Relaxed structures: P63/mmc C(0001) on Pm-3m NbO(100)

10 cells of C(0001) on 3 of NbO(100), with [1-100] along [010]; the film is strained by +2.8% and −1.1% in the plane and +0.3% along its normal. The learned potential PET-MAD placed the film on the substrate, for up to three pairs of terminations. DFT then relaxed up to 6 Å on each side of the interface, with the rest of the substrate held and the rest of the film rigid, and the same atoms of each slab alone.

The interface (C80Nb27O27), relaxed in r2SCAN+rVV10:
134
Lattice="4.2084 0 0 0 12.6252 0 0 0 38.4" pbc="T T F"
O 2.096 0.006 7.615
O 4.202 2.11 7.616
O 2.096 4.214 7.615
O 4.202 6.318 7.616
O 2.096 8.422 7.615
O 4.202 10.527 7.616
Nb 2.103 2.116 7.745
Nb 2.103 6.325 7.745
Nb 2.103 10.533 7.745
Nb 4.204 2.11 9.637
Nb 2.101 4.202 9.638
Nb 4.204 6.319 9.637
Nb 2.101 8.41 9.638
Nb 4.204 10.527 9.637
Nb 2.101 12.618 9.638
O 4.204 0.006 9.806
O 4.204 4.214 9.806
O 4.204 8.423 9.806
O 2.093 0.007 11.831
O 4.203 2.107 11.831
O 2.093 4.215 11.831
O 4.203 6.315 11.831
O 2.093 8.424 11.831
O 4.203 10.524 11.831
Nb 2.101 2.11 11.903
Nb 2.101 6.318 11.903
Nb 2.101 10.526 11.903
Nb 2.099 0.008 13.915
Nb 2.099 4.209 13.915
Nb 4.202 6.315 13.92
Nb 2.099 8.421 13.927
Nb 4.202 10.527 13.919
O 4.203 0.008 13.98
Nb 4.202 2.108 13.95
O 4.203 4.208 13.98
O 4.203 8.421 13.989
O 2.098 0.011 15.994
O 2.098 4.207 15.994
O 4.202 6.303 15.998
O 4.202 10.54 15.998
O 4.203 2.109 16.09
Nb 2.098 6.325 16.099
O 2.098 8.421 16.093
Nb 2.098 10.518 16.098
Nb 2.099 2.109 16.151
O 4.201 0.012 17.888
O 4.201 4.205 17.889
O 4.205 8.421 17.895
Nb 2.097 4.281 18.105
Nb 4.202 6.329 18.073
Nb 4.202 10.513 18.073
Nb 2.096 12.563 18.104
Nb 4.203 2.108 18.219
Nb 2.1 8.421 18.268
C 0.7 5.887 20.317
C 3.51 5.887 20.32
C 1.392 7.168 20.309
C 2.822 7.169 20.307
C 1.39 9.678 20.309
C 2.82 9.675 20.308
C 0.699 10.959 20.316
C 3.508 10.957 20.319
C 0.71 0.859 20.426
C 3.497 0.86 20.427
C 0.712 3.359 20.427
C 3.499 3.361 20.427
C 1.401 4.62 20.381
C 2.805 4.621 20.376
C 1.403 12.224 20.381
C 2.806 12.224 20.376
C 1.396 2.108 20.5
C 2.814 2.111 20.5
C 0.707 8.423 20.494
C 3.506 8.423 20.497
C 0.967 0.846 23.707
C 2.374 0.849 23.707
C 0.269 2.108 23.709
C 3.069 2.113 23.708
C 0.965 3.37 23.708
C 2.373 3.376 23.705
C 0.269 4.633 23.696
C 3.07 4.638 23.7
C 0.965 5.894 23.693
C 2.373 5.899 23.692
C 0.269 7.157 23.695
C 3.07 7.162 23.695
C 0.967 8.418 23.698
C 2.374 8.425 23.696
C 0.272 9.682 23.695
C 3.073 9.687 23.694
C 0.969 10.945 23.693
C 2.378 10.95 23.693
C 0.273 12.207 23.696
C 3.073 12.213 23.699
C 2.635 0.846 27.049
C 4.044 0.846 27.049
C 0.531 2.109 27.049
C 1.939 2.109 27.049
C 2.635 3.372 27.049
C 4.044 3.371 27.049
C 0.531 4.634 27.049
C 1.939 4.634 27.049
C 2.635 5.897 27.049
C 4.044 5.896 27.049
C 0.531 7.159 27.049
C 1.939 7.159 27.049
C 2.635 8.422 27.049
C 4.044 8.422 27.049
C 0.531 9.684 27.049
C 1.939 9.684 27.049
C 2.635 10.947 27.049
C 4.044 10.947 27.049
C 0.531 12.209 27.049
C 1.939 12.209 27.049
C 1.284 0.836 30.569
C 4.084 0.836 30.569
C 1.979 2.099 30.569
C 3.388 2.099 30.569
C 1.284 3.361 30.569
C 4.084 3.361 30.569
C 1.979 4.624 30.569
C 3.388 4.624 30.569
C 1.284 5.886 30.569
C 4.084 5.886 30.569
C 1.979 7.149 30.569
C 3.388 7.149 30.569
C 1.284 8.411 30.569
C 4.084 8.412 30.569
C 1.979 9.674 30.569
C 3.388 9.674 30.569
C 1.284 10.936 30.569
C 4.084 10.937 30.569
C 1.979 12.199 30.569
C 3.388 12.199 30.569

The strained slab of P63/mmc C(0001) alone (C80), relaxed in r2SCAN+rVV10:
80
Lattice="4.2084 0 0 0 12.6252 0 0 0 24" pbc="T T F"
C 0.992 0.83 6.787
C 3.792 0.831 6.789
C 1.687 2.093 6.788
C 3.095 2.093 6.788
C 0.991 3.356 6.787
C 3.792 3.356 6.788
C 1.686 4.619 6.789
C 3.094 4.618 6.79
C 0.989 5.881 6.787
C 3.79 5.881 6.786
C 1.687 7.142 6.788
C 3.094 7.144 6.788
C 0.991 8.405 6.787
C 3.792 8.405 6.789
C 1.688 9.668 6.787
C 3.096 9.668 6.786
C 0.992 10.93 6.788
C 3.793 10.931 6.788
C 1.688 12.193 6.788
C 3.096 12.193 6.787
C 1.081 0.838 10.266
C 2.49 0.839 10.266
C 0.387 2.102 10.266
C 3.187 2.101 10.266
C 1.083 3.364 10.264
C 2.492 3.365 10.265
C 0.388 4.627 10.266
C 3.188 4.627 10.266
C 1.084 5.89 10.266
C 2.492 5.89 10.267
C 0.39 7.153 10.266
C 3.189 7.152 10.265
C 1.085 8.415 10.265
C 2.493 8.414 10.267
C 0.388 9.676 10.267
C 3.188 9.676 10.266
C 1.084 10.939 10.265
C 2.492 10.938 10.266
C 0.387 12.2 10.265
C 3.187 12.201 10.265
C 2.579 0.852 13.74
C 3.987 0.852 13.741
C 0.474 2.115 13.74
C 1.883 2.115 13.741
C 2.579 3.377 13.74
C 3.987 3.377 13.741
C 0.474 4.64 13.74
C 1.883 4.64 13.741
C 2.579 5.902 13.74
C 3.987 5.902 13.741
C 0.474 7.165 13.74
C 1.883 7.165 13.741
C 2.579 8.427 13.74
C 3.987 8.427 13.741
C 0.474 9.69 13.74
C 1.883 9.69 13.741
C 2.579 10.952 13.74
C 3.987 10.952 13.741
C 0.474 12.215 13.74
C 1.883 12.215 13.741
C 1.228 0.842 17.26
C 4.027 0.842 17.26
C 1.923 2.105 17.26
C 3.332 2.104 17.26
C 1.228 3.367 17.26
C 4.027 3.367 17.26
C 1.923 4.63 17.26
C 3.332 4.63 17.26
C 1.228 5.892 17.26
C 4.027 5.892 17.26
C 1.923 7.155 17.26
C 3.332 7.155 17.26
C 1.228 8.417 17.26
C 4.027 8.417 17.26
C 1.923 9.68 17.26
C 3.332 9.68 17.26
C 1.228 10.942 17.26
C 4.027 10.942 17.26
C 1.923 12.205 17.26
C 3.332 12.205 17.26

The interface (C80Nb27O27), relaxed in r2SCAN+rVV10:
134
Lattice="4.2084 0 0 0 12.6252 0 0 0 38.4" pbc="T T F"
O 4.2 0.013 6.993
O 4.2 4.221 6.993
O 4.2 8.43 6.993
Nb 4.202 2.119 7.554
Nb 2.091 4.194 7.554
Nb 4.202 6.328 7.554
Nb 2.091 8.402 7.554
Nb 4.202 10.536 7.554
Nb 2.091 12.611 7.554
Nb 2.103 2.11 9.443
Nb 2.103 6.318 9.443
Nb 2.103 10.527 9.443
O 2.093 0.004 9.606
O 4.205 2.092 9.606
O 2.093 4.212 9.606
O 4.205 6.3 9.606
O 2.093 8.421 9.606
O 4.205 10.509 9.606
O 4.205 0.001 11.704
Nb 0 2.104 11.732
Nb 2.103 4.193 11.732
O 4.205 4.209 11.704
Nb 0 6.312 11.732
Nb 2.103 8.402 11.732
O 4.205 8.418 11.704
Nb 0 10.521 11.732
Nb 2.103 12.61 11.732
Nb 2.102 2.102 13.755
O 4.206 2.097 13.822
O 2.102 4.202 13.823
Nb 2.102 6.303 13.755
O 4.206 6.299 13.822
O 2.102 8.41 13.819
Nb 2.102 10.516 13.755
O 4.206 10.511 13.818
O 2.102 12.62 13.819
O 4.205 8.407 15.843
O 4.205 12.618 15.844
O 4.206 4.2 15.858
Nb 4.206 2.098 15.989
Nb 2.101 4.2 16.009
Nb 4.206 6.301 15.988
Nb 2.101 8.406 15.991
Nb 4.206 10.512 15.977
Nb 2.101 12.62 15.992
Nb 2.097 10.512 17.925
Nb 2.1 2.083 17.955
O 4.206 2.081 17.993
O 2.101 4.201 18.008
Nb 2.1 6.318 17.953
O 4.206 6.318 17.992
O 2.1 8.416 17.993
O 4.203 10.511 17.982
O 2.101 12.609 17.993
C 0.755 0.423 20.841
C 3.559 0.423 20.842
C 1.45 1.69 20.815
C 2.863 1.69 20.818
C 1.45 6.739 20.817
C 2.863 6.738 20.82
C 0.754 8.005 20.842
C 3.558 8.005 20.842
C 0.757 2.958 20.857
C 3.557 2.957 20.858
C 1.451 4.215 20.885
C 2.862 4.214 20.887
C 0.756 5.471 20.859
C 3.557 5.471 20.859
C 1.449 9.264 20.869
C 2.861 9.264 20.871
C 0.755 10.527 20.882
C 3.554 10.527 20.883
C 1.45 11.789 20.871
C 2.861 11.79 20.872
C 0.954 0.424 24.216
C 2.362 0.427 24.216
C 0.259 1.688 24.215
C 3.059 1.689 24.215
C 0.955 2.95 24.215
C 2.363 2.951 24.215
C 0.258 4.212 24.217
C 3.058 4.214 24.215
C 0.954 5.474 24.215
C 2.362 5.477 24.216
C 0.259 6.737 24.215
C 3.059 6.739 24.215
C 0.955 8 24.216
C 2.363 8.001 24.216
C 0.258 9.262 24.218
C 3.058 9.264 24.216
C 0.955 10.524 24.218
C 2.362 10.527 24.218
C 0.258 11.787 24.218
C 3.058 11.79 24.217
C 0.694 0.424 27.58
C 3.494 0.425 27.58
C 1.389 1.687 27.58
C 2.798 1.687 27.58
C 0.694 2.949 27.58
C 3.494 2.95 27.58
C 1.389 4.212 27.58
C 2.798 4.212 27.58
C 0.694 5.474 27.58
C 3.494 5.474 27.58
C 1.389 6.737 27.58
C 2.798 6.737 27.58
C 0.694 8 27.58
C 3.494 8 27.58
C 1.389 9.262 27.58
C 2.798 9.262 27.58
C 0.694 10.525 27.58
C 3.494 10.525 27.58
C 1.389 11.787 27.58
C 2.798 11.787 27.58
C 0.734 0.414 31.1
C 2.143 0.414 31.1
C 0.039 1.677 31.1
C 2.838 1.677 31.1
C 0.734 2.939 31.1
C 2.143 2.939 31.1
C 0.039 4.202 31.1
C 2.838 4.202 31.1
C 0.734 5.465 31.1
C 2.143 5.464 31.1
C 0.039 6.727 31.1
C 2.838 6.727 31.1
C 0.734 7.99 31.1
C 2.143 7.989 31.1
C 0.039 9.252 31.1
C 2.838 9.252 31.1
C 0.734 10.515 31.1
C 2.143 10.514 31.1
C 0.039 11.777 31.1
C 2.838 11.777 31.1
